Relaxed structures from a DFT study of an adlayer of OH on Si/Ti-terminated C54-TiSi2(131) (axes a < b < c)

They can include metastable forms and reference structures, such as a clean host or a free molecule. Learned potentials proposed many of the starting structures, and made any amorphous part.

A slab (HOSi48Ti24), relaxed in rev-vdW-DF2 with the first 36 atoms held:
74
Lattice="11.2998 0 0 -0.3276 9.7828 0 0 0 25" pbc="T T F"
Ti 2.534 0.134 6.02
Si -0.004 1.211 6
Si 8.731 2.317 6.04
Ti 6.192 3.394 6.02
Si 3.653 4.472 6
Si 1.088 5.578 6.04
Ti 9.849 6.655 6.02
Si 7.311 7.733 6
Si 4.746 8.839 6.04
Si 6.667 0.95 6.575
Si 4.103 2.057 6.615
Ti 1.564 3.134 6.596
Si 10.325 4.211 6.575
Si 7.76 5.317 6.615
Ti 5.221 6.395 6.596
Si 2.682 7.472 6.575
Si 0.117 8.578 6.615
Ti 8.879 9.656 6.596
Si 4.083 0.167 8.302
Si 1.518 1.274 8.342
Ti 10.279 2.351 8.322
Si 7.74 3.428 8.302
Si 5.175 4.535 8.342
Ti 2.636 5.612 8.322
Si 0.098 6.689 8.302
Si 8.832 7.796 8.342
Ti 6.294 8.873 8.322
Si 8.189 1.013 8.918
Ti 5.651 2.09 8.898
Si 3.112 3.168 8.878
Si 0.547 4.274 8.918
Ti 9.308 5.351 8.898
Si 6.769 6.428 8.878
Si 4.204 7.535 8.918
Ti 1.666 8.612 8.898
Si 10.427 9.69 8.878
Si 0.517 2.389 10.627
Si 4.175 5.653 10.633
Si 7.829 8.909 10.626
Si 5.597 0.268 10.694
Ti 3.048 1.334 10.68
Si 9.254 3.52 10.687
Ti 6.71 4.59 10.672
Si 1.618 6.783 10.683
Ti 10.359 7.852 10.685
Ti 9.743 1.032 11.177
Si 7.236 2.142 11.202
Ti 2.084 4.302 11.183
Si 10.887 5.408 11.176
Ti 5.745 7.57 11.212
Si 3.247 8.672 11.181
Si 0.957 -0.001 11.271
Si 4.616 3.263 11.295
Si 8.264 6.518 11.289
Ti 7.136 0.271 12.902
Si 4.676 1.299 12.913
Ti 10.785 3.54 12.885
Si 8.346 4.528 12.895
Ti 3.146 6.815 12.901
Si 0.698 7.805 12.906
Si 1.982 2.474 12.977
Si 5.633 5.73 12.952
Si 9.28 9.002 12.968
Ti 2.551 0.004 13.444
Ti 9.865 6.522 13.44
Si -0.035 1.045 13.465
Si 8.802 2.043 13.509
Si 3.54 4.33 13.454
Si 1.102 5.366 13.511
Si 7.277 7.561 13.497
Si 4.751 8.651 13.525
Ti 6.195 3.292 13.654
O 6.198 3.387 15.448
H 6.075 3.689 16.357

A slab (HOSi48Ti24), relaxed in rev-vdW-DF2 with the first 36 atoms held:
74
Lattice="11.2998 0 0 -0.3276 9.7828 0 0 0 25" pbc="T T F"
Ti 2.534 0.134 6.02
Si -0.004 1.211 6
Si 8.731 2.317 6.04
Ti 6.192 3.394 6.02
Si 3.653 4.472 6
Si 1.088 5.578 6.04
Ti 9.849 6.655 6.02
Si 7.311 7.733 6
Si 4.746 8.839 6.04
Si 6.667 0.95 6.575
Si 4.103 2.057 6.615
Ti 1.564 3.134 6.596
Si 10.325 4.211 6.575
Si 7.76 5.317 6.615
Ti 5.221 6.395 6.596
Si 2.682 7.472 6.575
Si 0.117 8.578 6.615
Ti 8.879 9.656 6.596
Si 4.083 0.167 8.302
Si 1.518 1.274 8.342
Ti 10.279 2.351 8.322
Si 7.74 3.428 8.302
Si 5.175 4.535 8.342
Ti 2.636 5.612 8.322
Si 0.098 6.689 8.302
Si 8.832 7.796 8.342
Ti 6.294 8.873 8.322
Si 8.189 1.013 8.918
Ti 5.651 2.09 8.898
Si 3.112 3.168 8.878
Si 0.547 4.274 8.918
Ti 9.308 5.351 8.898
Si 6.769 6.428 8.878
Si 4.204 7.535 8.918
Ti 1.666 8.612 8.898
Si 10.427 9.69 8.878
Si 0.508 2.407 10.65
Ti 6.695 4.581 10.637
Si 4.184 5.653 10.622
Si 7.814 8.928 10.618
Si 5.589 0.26 10.678
Ti 3.03 1.343 10.707
Si 9.287 3.508 10.657
Si 1.611 6.768 10.689
Ti 10.347 7.855 10.684
Ti 9.722 1.04 11.207
Si 7.237 2.138 11.173
Ti 2.111 4.305 11.202
Si 10.883 5.399 11.231
Si 8.236 6.545 11.244
Ti 5.742 7.575 11.196
Si 3.232 8.672 11.193
Si 4.625 3.248 11.256
Si 0.608 9.772 11.321
Si 8.234 4.555 12.724
Ti 7.123 0.272 12.882
Si 4.665 1.278 12.947
Ti 3.148 6.767 12.879
Si 0.668 7.784 12.854
Si 1.913 2.439 12.99
Si 5.693 5.768 12.982
Si 9.284 9.004 12.989
Ti 10.754 3.657 13.103
Ti 6.242 3.226 13.426
Si 11.219 1.07 13.526
Si 8.739 2.099 13.514
Si 3.904 4.241 13.495
Ti 9.798 6.472 13.46
Si 7.285 7.59 13.507
Si 4.747 8.602 13.501
Ti 2.209 9.77 13.457
Si 1.694 4.78 13.828
O 10.266 5.042 14.712
H 10.944 5.107 15.41

A slab (H3O3Si48Ti24), relaxed in rev-vdW-DF2 with the first 36 atoms held:
78
Lattice="11.2998 0 0 -0.3276 9.7828 0 0 0 25" pbc="T T F"
Ti 2.534 0.134 6.02
Si -0.004 1.211 6
Si 8.731 2.317 6.04
Ti 6.192 3.394 6.02
Si 3.653 4.472 6
Si 1.088 5.578 6.04
Ti 9.849 6.655 6.02
Si 7.311 7.733 6
Si 4.746 8.839 6.04
Si 6.667 0.95 6.575
Si 4.103 2.057 6.615
Ti 1.564 3.134 6.596
Si 10.325 4.211 6.575
Si 7.76 5.317 6.615
Ti 5.221 6.395 6.596
Si 2.682 7.472 6.575
Si 0.117 8.578 6.615
Ti 8.879 9.656 6.596
Si 4.083 0.167 8.302
Si 1.518 1.274 8.342
Ti 10.279 2.351 8.322
Si 7.74 3.428 8.302
Si 5.175 4.535 8.342
Ti 2.636 5.612 8.322
Si 0.098 6.689 8.302
Si 8.832 7.796 8.342
Ti 6.294 8.873 8.322
Si 8.189 1.013 8.918
Ti 5.651 2.09 8.898
Si 3.112 3.168 8.878
Si 0.547 4.274 8.918
Ti 9.308 5.351 8.898
Si 6.769 6.428 8.878
Si 4.204 7.535 8.918
Ti 1.666 8.612 8.898
Si 10.427 9.69 8.878
Si 0.52 2.382 10.633
Si 4.178 5.643 10.633
Si 7.835 8.904 10.633
Si 5.59 0.267 10.7
Ti 3.056 1.332 10.669
Si 9.247 3.528 10.7
Ti 6.714 4.593 10.669
Si 1.605 6.789 10.7
Ti 10.371 7.854 10.669
Ti 9.736 1.035 11.164
Si 7.232 2.143 11.196
Ti 2.094 4.296 11.164
Si 10.89 5.403 11.195
Ti 5.751 7.557 11.164
Si 3.247 8.664 11.196
Si 4.62 3.254 11.29
Si 8.277 6.515 11.291
Si 0.635 9.776 11.291
Ti 7.129 0.267 12.896
Si 4.679 1.276 12.899
Ti 10.786 3.528 12.896
Si 8.337 4.536 12.899
Ti 3.144 6.789 12.896
Si 0.694 7.798 12.899
Si 1.97 2.474 12.96
Si 5.627 5.735 12.96
Si 9.284 8.996 12.96
Si 11.186 1.044 13.447
Si 3.543 4.305 13.447
Si 7.201 7.565 13.447
Si 8.778 2.06 13.503
Si 1.135 5.321 13.503
Si 4.793 8.582 13.503
Ti 2.536 0.018 13.658
Ti 6.193 3.279 13.658
Ti 9.85 6.539 13.658
O 2.578 0.153 15.451
O 6.236 3.416 15.451
O 9.892 6.676 15.451
H 2.701 0.537 16.328
H 6.356 3.821 16.32
H 10.01 7.081 16.32

A slab (H3O3Si48Ti24), relaxed in rev-vdW-DF2 with the first 36 atoms held:
78
Lattice="11.2998 0 0 -0.3276 9.7828 0 0 0 25" pbc="T T F"
Ti 2.534 0.134 6.02
Si -0.004 1.211 6
Si 8.731 2.317 6.04
Ti 6.192 3.394 6.02
Si 3.653 4.472 6
Si 1.088 5.578 6.04
Ti 9.849 6.655 6.02
Si 7.311 7.733 6
Si 4.746 8.839 6.04
Si 6.667 0.95 6.575
Si 4.103 2.057 6.615
Ti 1.564 3.134 6.596
Si 10.325 4.211 6.575
Si 7.76 5.317 6.615
Ti 5.221 6.395 6.596
Si 2.682 7.472 6.575
Si 0.117 8.578 6.615
Ti 8.879 9.656 6.596
Si 4.083 0.167 8.302
Si 1.518 1.274 8.342
Ti 10.279 2.351 8.322
Si 7.74 3.428 8.302
Si 5.175 4.535 8.342
Ti 2.636 5.612 8.322
Si 0.098 6.689 8.302
Si 8.832 7.796 8.342
Ti 6.294 8.873 8.322
Si 8.189 1.013 8.918
Ti 5.651 2.09 8.898
Si 3.112 3.168 8.878
Si 0.547 4.274 8.918
Ti 9.308 5.351 8.898
Si 6.769 6.428 8.878
Si 4.204 7.535 8.918
Ti 1.666 8.612 8.898
Si 10.427 9.69 8.878
Ti 6.703 4.586 10.627
Si 4.194 5.654 10.621
Si 7.828 8.908 10.624
Si 5.581 0.273 10.701
Ti 3.041 1.342 10.678
Si 0.518 2.391 10.67
Si 9.292 3.504 10.668
Si 1.611 6.785 10.702
Ti 10.363 7.853 10.693
Ti 2.119 4.302 11.127
Ti 9.73 1.018 11.178
Si 7.243 2.146 11.207
Si 10.891 5.396 11.223
Ti 5.753 7.569 11.178
Si 3.24 8.681 11.203
Si 4.623 3.25 11.265
Si 8.257 6.523 11.26
Si 0.621 9.773 11.323
Si 8.22 4.504 12.721
Ti 7.124 0.254 12.879
Si 4.664 1.276 12.904
Ti 3.19 6.803 12.876
Si 0.681 7.77 12.932
Si 1.936 2.531 12.989
Si 5.669 5.75 12.955
Si 9.276 8.983 13.027
Ti 10.721 3.663 13.097
Si 11.178 1.091 13.445
Si 3.642 4.288 13.397
Si 8.75 2.029 13.534
Si 1.346 5.25 13.503
Ti 9.837 6.397 13.514
Si 7.258 7.579 13.488
Si 4.795 8.6 13.522
Ti 2.505 0.045 13.661
Ti 6.179 3.274 13.657
O 10.05 4.959 14.837
O 6.287 3.421 15.449
O 2.566 0.152 15.453
H 10.747 5.028 15.516
H 6.59 3.806 16.282
H 2.703 0.478 16.352

A slab (H3O3Si48Ti24), relaxed in rev-vdW-DF2 with the first 36 atoms held:
78
Lattice="11.2998 0 0 -0.3276 9.7828 0 0 0 25" pbc="T T F"
Ti 2.534 0.134 6.02
Si -0.004 1.211 6
Si 8.731 2.317 6.04
Ti 6.192 3.394 6.02
Si 3.653 4.472 6
Si 1.088 5.578 6.04
Ti 9.849 6.655 6.02
Si 7.311 7.733 6
Si 4.746 8.839 6.04
Si 6.667 0.95 6.575
Si 4.103 2.057 6.615
Ti 1.564 3.134 6.596
Si 10.325 4.211 6.575
Si 7.76 5.317 6.615
Ti 5.221 6.395 6.596
Si 2.682 7.472 6.575
Si 0.117 8.578 6.615
Ti 8.879 9.656 6.596
Si 4.083 0.167 8.302
Si 1.518 1.274 8.342
Ti 10.279 2.351 8.322
Si 7.74 3.428 8.302
Si 5.175 4.535 8.342
Ti 2.636 5.612 8.322
Si 0.098 6.689 8.302
Si 8.832 7.796 8.342
Ti 6.294 8.873 8.322
Si 8.189 1.013 8.918
Ti 5.651 2.09 8.898
Si 3.112 3.168 8.878
Si 0.547 4.274 8.918
Ti 9.308 5.351 8.898
Si 6.769 6.428 8.878
Si 4.204 7.535 8.918
Ti 1.666 8.612 8.898
Si 10.427 9.69 8.878
Si 0.513 2.387 10.623
Ti 10.358 7.847 10.62
Si 7.848 8.914 10.621
Si 5.594 0.264 10.702
Ti 3.051 1.327 10.688
Si 9.236 3.535 10.706
Ti 6.699 4.604 10.68
Si 4.173 5.65 10.667
Si 1.648 6.757 10.66
Ti 5.773 7.563 11.13
Ti 9.739 1.045 11.183
Si 7.225 2.159 11.2
Ti 2.086 4.278 11.189
Si 10.898 5.404 11.205
Si 3.247 8.651 11.21
Si 0.943 0.003 11.256
Si 4.606 3.253 11.32
Si 8.282 6.515 11.286
Si 0.574 7.767 12.698
Ti 7.173 0.29 12.877
Si 4.658 1.272 12.941
Ti 10.789 3.51 12.879
Si 8.329 4.539 12.913
Si 1.973 2.439 13.025
Si 5.6 5.788 12.985
Si 9.319 8.999 12.951
Ti 3.077 6.926 13.107
Si 3.537 4.354 13.442
Si 7.257 7.568 13.424
Si 11.239 1.048 13.49
Si 8.78 2.086 13.526
Si 1.104 5.292 13.531
Si 4.942 8.587 13.456
Ti 2.222 9.633 13.521
Ti 6.165 3.308 13.664
Ti 9.839 6.54 13.663
O 2.389 8.169 14.837
H 1.598 7.822 15.293
O 6.185 3.392 15.456
O 9.885 6.699 15.47
H 9.527 7.116 16.266
H 6.132 3.644 16.386

A slab (H3O3Si48Ti24), relaxed in rev-vdW-DF2 with the first 36 atoms held:
78
Lattice="11.2998 0 0 -0.3276 9.7828 0 0 0 25" pbc="T T F"
Ti 2.534 0.134 6.02
Si -0.004 1.211 6
Si 8.731 2.317 6.04
Ti 6.192 3.394 6.02
Si 3.653 4.472 6
Si 1.088 5.578 6.04
Ti 9.849 6.655 6.02
Si 7.311 7.733 6
Si 4.746 8.839 6.04
Si 6.667 0.95 6.575
Si 4.103 2.057 6.615
Ti 1.564 3.134 6.596
Si 10.325 4.211 6.575
Si 7.76 5.317 6.615
Ti 5.221 6.395 6.596
Si 2.682 7.472 6.575
Si 0.117 8.578 6.615
Ti 8.879 9.656 6.596
Si 4.083 0.167 8.302
Si 1.518 1.274 8.342
Ti 10.279 2.351 8.322
Si 7.74 3.428 8.302
Si 5.175 4.535 8.342
Ti 2.636 5.612 8.322
Si 0.098 6.689 8.302
Si 8.832 7.796 8.342
Ti 6.294 8.873 8.322
Si 8.189 1.013 8.918
Ti 5.651 2.09 8.898
Si 3.112 3.168 8.878
Si 0.547 4.274 8.918
Ti 9.308 5.351 8.898
Si 6.769 6.428 8.878
Si 4.204 7.535 8.918
Ti 1.666 8.612 8.898
Si 10.427 9.69 8.878
Ti 3.046 1.325 10.627
Si 0.536 2.393 10.621
Si 4.17 5.647 10.624
Si 5.635 0.243 10.668
Si 9.254 3.524 10.702
Ti 6.706 4.592 10.693
Si 1.596 6.795 10.701
Ti 10.355 7.864 10.678
Si 7.833 8.913 10.67
Ti 9.762 1.041 11.127
Si 7.234 2.135 11.223
Ti 2.095 4.308 11.178
Si 10.883 5.42 11.203
Ti 5.745 7.54 11.178
Si 3.258 8.667 11.207
Si 4.6 3.262 11.26
Si 8.264 6.512 11.324
Si 0.638 9.772 11.265
Si 4.563 1.243 12.721
Ti 10.832 3.542 12.876
Si 8.323 4.509 12.932
Ti 3.139 6.776 12.879
Si 0.679 7.798 12.905
Si 2.011 2.489 12.956
Si 5.619 5.721 13.027
Si 9.251 9.053 12.99
Ti 7.063 0.401 13.097
Si -0.015 1.027 13.397
Si 7.193 7.613 13.446
Si 8.987 1.99 13.503
Ti 6.18 3.135 13.514
Si 3.6 4.317 13.488
Si 1.137 5.339 13.522
Si 4.764 8.551 13.534
Ti 2.522 0.012 13.657
Ti 9.819 6.567 13.661
O 6.393 1.697 14.837
O 2.633 0.155 15.449
H 7.09 1.765 15.517
O 9.875 6.674 15.454
H 2.947 0.532 16.282
H 9.994 7.013 16.35

A slab (H6O6Si48Ti24), relaxed in rev-vdW-DF2 with the first 36 atoms held:
84
Lattice="11.2998 0 0 -0.3276 9.7828 0 0 0 25" pbc="T T F"
Ti 2.534 0.134 6.02
Si -0.004 1.211 6
Si 8.731 2.317 6.04
Ti 6.192 3.394 6.02
Si 3.653 4.472 6
Si 1.088 5.578 6.04
Ti 9.849 6.655 6.02
Si 7.311 7.733 6
Si 4.746 8.839 6.04
Si 6.667 0.95 6.575
Si 4.103 2.057 6.615
Ti 1.564 3.134 6.596
Si 10.325 4.211 6.575
Si 7.76 5.317 6.615
Ti 5.221 6.395 6.596
Si 2.682 7.472 6.575
Si 0.117 8.578 6.615
Ti 8.879 9.656 6.596
Si 4.083 0.167 8.302
Si 1.518 1.274 8.342
Ti 10.279 2.351 8.322
Si 7.74 3.428 8.302
Si 5.175 4.535 8.342
Ti 2.636 5.612 8.322
Si 0.098 6.689 8.302
Si 8.832 7.796 8.342
Ti 6.294 8.873 8.322
Si 8.189 1.013 8.918
Ti 5.651 2.09 8.898
Si 3.112 3.168 8.878
Si 0.547 4.274 8.918
Ti 9.308 5.351 8.898
Si 6.769 6.428 8.878
Si 4.204 7.535 8.918
Ti 1.666 8.612 8.898
Si 10.427 9.69 8.878
Ti 3.054 1.334 10.643
Si 0.522 2.387 10.611
Ti 6.724 4.555 10.631
Si 4.178 5.675 10.599
Si 7.819 8.894 10.649
Si 5.576 0.258 10.707
Si 9.262 3.505 10.683
Si 1.593 6.78 10.673
Ti 10.368 7.849 10.652
Si 3.178 8.664 11.145
Ti 9.733 1.022 11.206
Si 7.201 2.116 11.238
Si 4.594 3.292 11.227
Ti 2.088 4.321 11.177
Si 10.892 5.4 11.18
Si 8.305 6.458 11.183
Si 0.932 0.013 11.295
Ti 5.729 7.577 11.412
Si 4.57 1.372 12.822
Si 1.995 2.488 12.929
Ti 10.835 3.552 12.871
Si 8.27 4.603 12.949
Si 5.589 5.579 12.873
Ti 3.172 6.795 12.87
Si 0.701 7.817 12.876
Si 9.358 8.913 12.912
Ti 7.11 0.278 13.052
Si 8.835 2.203 13.359
Si 11.229 1.054 13.454
Si 3.522 4.319 13.511
Si 1.137 5.374 13.493
Si 7.412 7.349 13.469
Si 4.567 8.816 13.513
Ti 6.15 3.276 13.594
Ti 9.925 6.481 13.614
Ti 2.492 0.041 13.667
O 8.11 1.286 14.646
O 5.629 9.363 14.786
O 7.104 7.32 15.16
H 6.159 8.637 15.24
H 7.519 1.823 15.255
O 6.339 3.069 15.445
O 2.624 0.132 15.468
O 9.756 6.622 15.469
H 7.954 7.124 15.63
H 3.222 0.228 16.223
H 6.176 3.594 16.242
H 10.382 6.452 16.19

A slab (H6O6Si48Ti24), relaxed in rev-vdW-DF2 with the first 36 atoms held:
84
Lattice="11.2998 0 0 -0.3276 9.7828 0 0 0 25" pbc="T T F"
Ti 2.534 0.134 6.02
Si -0.004 1.211 6
Si 8.731 2.317 6.04
Ti 6.192 3.394 6.02
Si 3.653 4.472 6
Si 1.088 5.578 6.04
Ti 9.849 6.655 6.02
Si 7.311 7.733 6
Si 4.746 8.839 6.04
Si 6.667 0.95 6.575
Si 4.103 2.057 6.615
Ti 1.564 3.134 6.596
Si 10.325 4.211 6.575
Si 7.76 5.317 6.615
Ti 5.221 6.395 6.596
Si 2.682 7.472 6.575
Si 0.117 8.578 6.615
Ti 8.879 9.656 6.596
Si 4.083 0.167 8.302
Si 1.518 1.274 8.342
Ti 10.279 2.351 8.322
Si 7.74 3.428 8.302
Si 5.175 4.535 8.342
Ti 2.636 5.612 8.322
Si 0.098 6.689 8.302
Si 8.832 7.796 8.342
Ti 6.294 8.873 8.322
Si 8.189 1.013 8.918
Ti 5.651 2.09 8.898
Si 3.112 3.168 8.878
Si 0.547 4.274 8.918
Ti 9.308 5.351 8.898
Si 6.769 6.428 8.878
Si 4.204 7.535 8.918
Ti 1.666 8.612 8.898
Si 10.427 9.69 8.878
Ti 3.061 1.306 10.645
Si 0.529 2.403 10.606
Si 4.172 5.651 10.618
Ti 10.385 7.86 10.622
Si 7.832 8.919 10.635
Si 5.599 0.248 10.691
Si 9.244 3.508 10.684
Ti 6.706 4.582 10.678
Si 1.588 6.773 10.664
Si 3.211 8.629 11.145
Ti 9.739 1.038 11.192
Si 7.202 2.116 11.25
Si 4.62 3.238 11.186
Si 10.835 5.404 11.163
Si 8.293 6.5 11.164
Si 0.941 0.037 11.285
Ti 2.059 4.33 11.343
Ti 5.737 7.571 11.264
Si 4.605 1.283 12.849
Si 0.642 7.835 12.779
Ti 10.845 3.552 12.867
Ti 3.143 6.769 12.899
Si 9.46 8.97 12.897
Ti 7.143 0.211 13.047
Si 1.981 2.372 12.972
Si 8.299 4.564 12.966
Si 5.633 5.753 13.04
Si 7.437 7.424 13.228
Si 3.751 4.153 13.27
Si 8.844 2.198 13.354
Si 11.209 1.1 13.516
Si 0.978 5.505 13.546
Si 4.602 8.702 13.498
Ti 6.138 3.269 13.59
Ti 9.856 6.531 13.685
Ti 2.166 9.733 13.656
O 8.089 1.278 14.615
O 2.169 6.051 14.773
O 5.677 9.222 14.812
H 7.449 1.796 15.209
H 1.863 6.806 15.318
H 6.105 8.517 15.335
O 6.289 2.932 15.442
O 9.906 6.596 15.506
O 1.995 9.493 15.473
H 1.7 0.022 16.146
H 5.637 2.885 16.156
H 10.161 6.104 16.298

A slab (H6O6Si48Ti24), relaxed in rev-vdW-DF2 with the first 36 atoms held:
84
Lattice="11.2998 0 0 -0.3276 9.7828 0 0 0 25" pbc="T T F"
Ti 2.534 0.134 6.02
Si -0.004 1.211 6
Si 8.731 2.317 6.04
Ti 6.192 3.394 6.02
Si 3.653 4.472 6
Si 1.088 5.578 6.04
Ti 9.849 6.655 6.02
Si 7.311 7.733 6
Si 4.746 8.839 6.04
Si 6.667 0.95 6.575
Si 4.103 2.057 6.615
Ti 1.564 3.134 6.596
Si 10.325 4.211 6.575
Si 7.76 5.317 6.615
Ti 5.221 6.395 6.596
Si 2.682 7.472 6.575
Si 0.117 8.578 6.615
Ti 8.879 9.656 6.596
Si 4.083 0.167 8.302
Si 1.518 1.274 8.342
Ti 10.279 2.351 8.322
Si 7.74 3.428 8.302
Si 5.175 4.535 8.342
Ti 2.636 5.612 8.322
Si 0.098 6.689 8.302
Si 8.832 7.796 8.342
Ti 6.294 8.873 8.322
Si 8.189 1.013 8.918
Ti 5.651 2.09 8.898
Si 3.112 3.168 8.878
Si 0.547 4.274 8.918
Ti 9.308 5.351 8.898
Si 6.769 6.428 8.878
Si 4.204 7.535 8.918
Ti 1.666 8.612 8.898
Si 10.427 9.69 8.878
Si 0.517 2.386 10.594
Ti 6.71 4.566 10.639
Si 4.165 5.689 10.637
Si 1.619 6.742 10.634
Ti 10.357 7.843 10.612
Si 7.838 8.915 10.64
Si 5.58 0.255 10.707
Ti 3.048 1.33 10.661
Si 9.25 3.505 10.683
Si 3.159 8.645 11.139
Ti 9.742 1.036 11.242
Si 7.184 2.133 11.249
Si 4.586 3.297 11.222
Ti 2.074 4.297 11.203
Si 10.884 5.399 11.186
Si 8.299 6.469 11.169
Si 0.922 0.023 11.271
Ti 5.764 7.584 11.37
Si 0.589 7.773 12.683
Ti 10.843 3.53 12.843
Si 4.507 1.452 12.874
Si 8.256 4.622 12.938
Si 5.568 5.635 12.886
Si 9.385 8.909 12.908
Ti 7.19 0.325 13.036
Si 1.983 2.446 12.995
Ti 3.097 6.93 13.064
Si 4.714 8.937 13.316
Si 8.834 2.246 13.392
Si 0.004 1.056 13.533
Si 3.508 4.359 13.491
Si 1.1 5.34 13.525
Si 7.429 7.359 13.458
Ti 2.192 9.645 13.505
Ti 6.125 3.319 13.604
Ti 9.917 6.471 13.615
O 8.139 1.306 14.677
O 5.629 9.386 14.719
O 2.556 8.143 14.796
O 7.094 7.35 15.143
H 6.128 8.65 15.191
H 7.504 1.816 15.265
O 6.309 3.054 15.445
H 1.844 7.787 15.36
O 9.751 6.586 15.485
H 7.928 7.132 15.628
H 10.159 5.989 16.132
H 5.919 3.354 16.278

A slab (H9O9Si48Ti24), relaxed in rev-vdW-DF2 with the first 36 atoms held:
90
Lattice="11.2998 0 0 -0.3276 9.7828 0 0 0 25" pbc="T T F"
Ti 2.534 0.134 6.02
Si -0.004 1.211 6
Si 8.731 2.317 6.04
Ti 6.192 3.394 6.02
Si 3.653 4.472 6
Si 1.088 5.578 6.04
Ti 9.849 6.655 6.02
Si 7.311 7.733 6
Si 4.746 8.839 6.04
Si 6.667 0.95 6.575
Si 4.103 2.057 6.615
Ti 1.564 3.134 6.596
Si 10.325 4.211 6.575
Si 7.76 5.317 6.615
Ti 5.221 6.395 6.596
Si 2.682 7.472 6.575
Si 0.117 8.578 6.615
Ti 8.879 9.656 6.596
Si 4.083 0.167 8.302
Si 1.518 1.274 8.342
Ti 10.279 2.351 8.322
Si 7.74 3.428 8.302
Si 5.175 4.535 8.342
Ti 2.636 5.612 8.322
Si 0.098 6.689 8.302
Si 8.832 7.796 8.342
Ti 6.294 8.873 8.322
Si 8.189 1.013 8.918
Ti 5.651 2.09 8.898
Si 3.112 3.168 8.878
Si 0.547 4.274 8.918
Ti 9.308 5.351 8.898
Si 6.769 6.428 8.878
Si 4.204 7.535 8.918
Ti 1.666 8.612 8.898
Si 10.427 9.69 8.878
Ti 3.074 1.288 10.595
Si 0.529 2.422 10.602
Si 4.163 5.672 10.623
Si 7.814 8.921 10.643
Si 5.574 0.219 10.674
Si 9.258 3.516 10.655
Ti 6.7 4.569 10.668
Si 1.575 6.775 10.68
Ti 10.355 7.859 10.663
Si 7.165 2.082 11.141
Si 4.602 3.237 11.146
Si 0.644 9.777 11.134
Si 10.834 5.401 11.194
Si 8.275 6.49 11.152
Si 3.195 8.623 11.172
Ti 9.747 1.058 11.261
Ti 2.063 4.357 11.384
Ti 5.738 7.581 11.417
Si 4.549 1.383 12.809
Si 2.025 2.31 12.784
Si 0.618 7.903 12.837
Ti 10.847 3.511 12.934
Si 5.572 5.608 12.946
Ti 3.135 6.797 12.95
Si 9.305 8.929 12.924
Ti 7.105 0.259 13.018
Si 8.222 4.725 12.982
Si 8.609 2.323 13.152
Si 0.024 0.938 13.444
Ti 6.182 3.246 13.525
Si 3.686 4.095 13.473
Si 7.385 7.352 13.502
Si 4.584 8.806 13.528
Si 0.967 5.546 13.567
Ti 9.887 6.525 13.632
Ti 2.512 0.005 13.657
O 8.218 1.394 14.604
O 10.985 2.126 14.733
O 2.071 6.206 14.799
O 5.661 9.419 14.777
H 7.557 1.852 15.204
H 10.166 1.929 15.237
O 3.427 4.035 15.193
O 7.11 7.378 15.204
H 2.54 5.468 15.28
H 6.19 8.707 15.255
O 6.292 3.029 15.379
O 2.587 0.103 15.478
H 3.031 3.184 15.463
O 9.809 6.716 15.485
H 7.961 7.188 15.669
H 5.73 3.365 16.094
H 10.492 6.739 16.172
H 2.764 9.546 16.23

A slab (H9O9Si48Ti24), relaxed in rev-vdW-DF2 with the first 36 atoms held:
90
Lattice="11.2998 0 0 -0.3276 9.7828 0 0 0 25" pbc="T T F"
Ti 2.534 0.134 6.02
Si -0.004 1.211 6
Si 8.731 2.317 6.04
Ti 6.192 3.394 6.02
Si 3.653 4.472 6
Si 1.088 5.578 6.04
Ti 9.849 6.655 6.02
Si 7.311 7.733 6
Si 4.746 8.839 6.04
Si 6.667 0.95 6.575
Si 4.103 2.057 6.615
Ti 1.564 3.134 6.596
Si 10.325 4.211 6.575
Si 7.76 5.317 6.615
Ti 5.221 6.395 6.596
Si 2.682 7.472 6.575
Si 0.117 8.578 6.615
Ti 8.879 9.656 6.596
Si 4.083 0.167 8.302
Si 1.518 1.274 8.342
Ti 10.279 2.351 8.322
Si 7.74 3.428 8.302
Si 5.175 4.535 8.342
Ti 2.636 5.612 8.322
Si 0.098 6.689 8.302
Si 8.832 7.796 8.342
Ti 6.294 8.873 8.322
Si 8.189 1.013 8.918
Ti 5.651 2.09 8.898
Si 3.112 3.168 8.878
Si 0.547 4.274 8.918
Ti 9.308 5.351 8.898
Si 6.769 6.428 8.878
Si 4.204 7.535 8.918
Ti 1.666 8.612 8.898
Si 10.427 9.69 8.878
Ti 3.08 1.28 10.583
Si 0.532 2.419 10.604
Si 4.163 5.67 10.616
Si 7.812 8.922 10.642
Si 5.575 0.22 10.671
Si 9.264 3.515 10.658
Ti 6.702 4.564 10.664
Si 1.574 6.776 10.678
Ti 10.35 7.862 10.667
Si 4.6 3.233 11.14
Si 0.646 9.779 11.137
Si 7.176 2.083 11.158
Si 10.836 5.406 11.2
Si 8.272 6.491 11.152
Si 3.196 8.62 11.162
Ti 9.745 1.057 11.281
Ti 2.067 4.36 11.396
Ti 5.732 7.58 11.406
Si 4.543 1.381 12.814
Si 2.051 2.3 12.757
Si 0.613 7.89 12.832
Ti 10.847 3.53 12.941
Si 5.577 5.607 12.917
Ti 3.129 6.797 12.941
Si 9.284 8.919 12.931
Ti 7.081 0.25 13.025
Si 8.215 4.718 12.978
Si 8.615 2.322 13.18
Si 0.006 0.928 13.441
Ti 6.171 3.252 13.519
Si 3.689 4.108 13.465
Si 7.368 7.355 13.496
Si 4.561 8.798 13.525
Si 0.968 5.539 13.587
Ti 9.879 6.52 13.628
Ti 2.483 0.013 13.653
O 8.072 1.399 14.564
O 10.948 2.17 14.696
O 2.083 6.212 14.797
O 5.625 9.401 14.788
H 7.483 1.883 15.206
O 3.395 4.032 15.164
O 7.099 7.357 15.203
H 0.38 2.27 15.338
H 2.585 5.501 15.286
H 6.153 8.686 15.26
O 6.211 3.223 15.436
O 2.537 0.153 15.47
O 9.793 6.72 15.485
H 4.194 3.678 15.611
H 7.969 7.221 15.653
H 6.549 3.939 15.998
H 10.488 6.859 16.147
H 3.146 0.223 16.219
